Relaxed structures: R-3m As(0001) on Fm-3m KF(100)

6 cells of As(0001) on 5 of KF(100), with [1-210] along [011]; the film is strained by −0.9% and −4.7% in the plane and +6.1% along its normal. The learned potential PET-MAD placed the film on the substrate, for up to three pairs of terminations. DFT then relaxed up to 6 Å on each side of the interface, with the rest of the substrate held and the rest of the film rigid, and the same atoms of each slab alone.

The interface (As48F35K35), relaxed in r2SCAN+rVV10:
118
Lattice="3.7311 0 0 0 18.6555 0 0 0 46.08" pbc="T T F"
K 0 0 6.533
K 0 3.731 6.533
K 0 7.462 6.533
K 0 11.193 6.533
K 0 14.924 6.533
F 1.865 1.864 6.555
F 1.865 5.595 6.555
F 1.865 9.326 6.555
F 1.865 13.058 6.555
F 1.865 16.789 6.555
F 0.004 0.005 9.167
K 1.875 1.873 9.179
F 0.004 3.736 9.167
K 1.875 5.604 9.179
F 0.004 7.468 9.167
K 1.875 9.335 9.179
F 0.004 11.199 9.167
K 1.875 13.066 9.179
F 0.004 14.93 9.167
K 1.875 16.797 9.179
K 0 0 11.823
F 1.866 1.866 11.823
K 0 3.731 11.823
F 1.866 5.597 11.823
K 0 7.462 11.823
F 1.866 9.328 11.823
K 0 11.193 11.823
F 1.866 13.059 11.823
K 0 14.924 11.823
F 1.866 16.79 11.823
F 0 0 14.461
K 1.866 1.866 14.461
F 0 3.731 14.461
K 1.866 5.597 14.461
F 0 7.462 14.461
K 1.866 9.328 14.461
F 0 11.193 14.461
K 1.866 13.059 14.461
F 0 14.924 14.461
K 1.866 16.79 14.461
K 0 0 17.099
F 1.866 1.866 17.099
K 0 3.731 17.099
F 1.866 5.597 17.099
K 0 7.462 17.099
F 1.866 9.328 17.099
K 0 11.193 17.099
F 1.866 13.059 17.099
K 0 14.924 17.099
F 1.866 16.79 17.099
K 1.866 1.865 19.748
K 1.863 5.596 19.737
K 1.861 9.329 19.746
K 1.866 13.056 19.739
F 0.001 14.924 19.742
K 1.866 16.794 19.737
F 0 0.001 19.765
F 3.73 3.729 19.764
F 3.728 7.464 19.756
F 3.729 11.194 19.76
K 0.018 14.924 22.344
F 1.857 1.861 22.388
K 0.01 3.729 22.39
F 1.889 5.595 22.362
K 0.015 7.457 22.372
F 1.861 9.327 22.385
K 3.719 11.192 22.383
F 1.868 13.059 22.377
F 1.879 16.783 22.368
K 3.726 18.652 22.393
As 1.213 11.501 25.749
As 1.205 17.734 25.746
As 3.075 2.19 25.757
As 1.198 5.292 25.761
As 3.07 8.4 25.776
As 3.064 14.623 25.756
As 3.069 0.104 27.101
As 1.212 3.208 27.113
As 3.061 6.31 27.119
As 1.208 9.43 27.116
As 3.075 12.536 27.091
As 1.201 15.655 27.098
As 1.201 1.061 30.094
As 3.068 4.17 30.094
As 1.201 7.279 30.094
As 3.067 10.389 30.094
As 1.202 13.498 30.093
As 3.068 16.607 30.094
As 3.068 2.085 31.423
As 1.202 5.194 31.423
As 3.068 8.303 31.423
As 1.202 11.412 31.423
As 3.068 14.522 31.423
As 1.202 17.631 31.423
As 3.068 0.027 33.895
As 1.203 3.136 33.895
As 3.068 6.245 33.895
As 1.203 9.354 33.895
As 3.068 12.464 33.895
As 1.203 15.573 33.895
As 1.204 1.043 35.219
As 3.069 4.152 35.219
As 1.204 7.261 35.219
As 3.069 10.371 35.219
As 1.204 13.48 35.219
As 3.069 16.589 35.219
As 3.071 1.971 38.199
As 1.205 5.08 38.199
As 3.071 8.19 38.199
As 1.205 11.299 38.199
As 3.071 14.408 38.199
As 1.205 17.517 38.199
As 1.205 2.99 39.539
As 3.07 6.1 39.539
As 1.205 9.209 39.539
As 3.07 12.318 39.539
As 1.205 15.427 39.539
As 3.07 18.537 39.539

The strained slab of R-3m As(0001) alone (As48), relaxed in r2SCAN+rVV10:
48
Lattice="3.7311 0 0 0 18.6555 0 0 0 26.88" pbc="T T F"
As 3.07 2.255 6.561
As 1.204 5.364 6.561
As 3.07 8.473 6.561
As 1.204 11.583 6.561
As 3.07 14.692 6.561
As 1.204 17.801 6.561
As 3.07 0.166 7.9
As 1.204 3.275 7.9
As 3.07 6.384 7.9
As 1.204 9.493 7.9
As 3.07 12.602 7.9
As 1.204 15.712 7.9
As 1.201 1.055 10.881
As 3.067 4.165 10.881
As 1.201 7.274 10.881
As 3.067 10.383 10.881
As 1.201 13.492 10.881
As 3.067 16.602 10.881
As 3.066 2.073 12.203
As 1.2 5.182 12.203
As 3.066 8.291 12.203
As 1.2 11.4 12.203
As 3.066 14.51 12.203
As 1.2 17.619 12.203
As 3.067 0.015 14.675
As 1.201 3.124 14.675
As 3.067 6.233 14.675
As 1.201 9.342 14.675
As 3.067 12.452 14.675
As 1.201 15.561 14.675
As 1.202 1.031 15.998
As 3.067 4.14 15.998
As 1.202 7.249 15.998
As 3.067 10.358 15.998
As 1.202 13.468 15.998
As 3.067 16.577 15.998
As 3.069 1.959 18.979
As 1.204 5.068 18.979
As 3.069 8.178 18.979
As 1.204 11.287 18.979
As 3.069 14.396 18.979
As 1.204 17.505 18.979
As 1.203 2.978 20.319
As 3.068 6.088 20.319
As 1.203 9.197 20.319
As 3.068 12.306 20.319
As 1.203 15.415 20.319
As 3.068 18.525 20.319
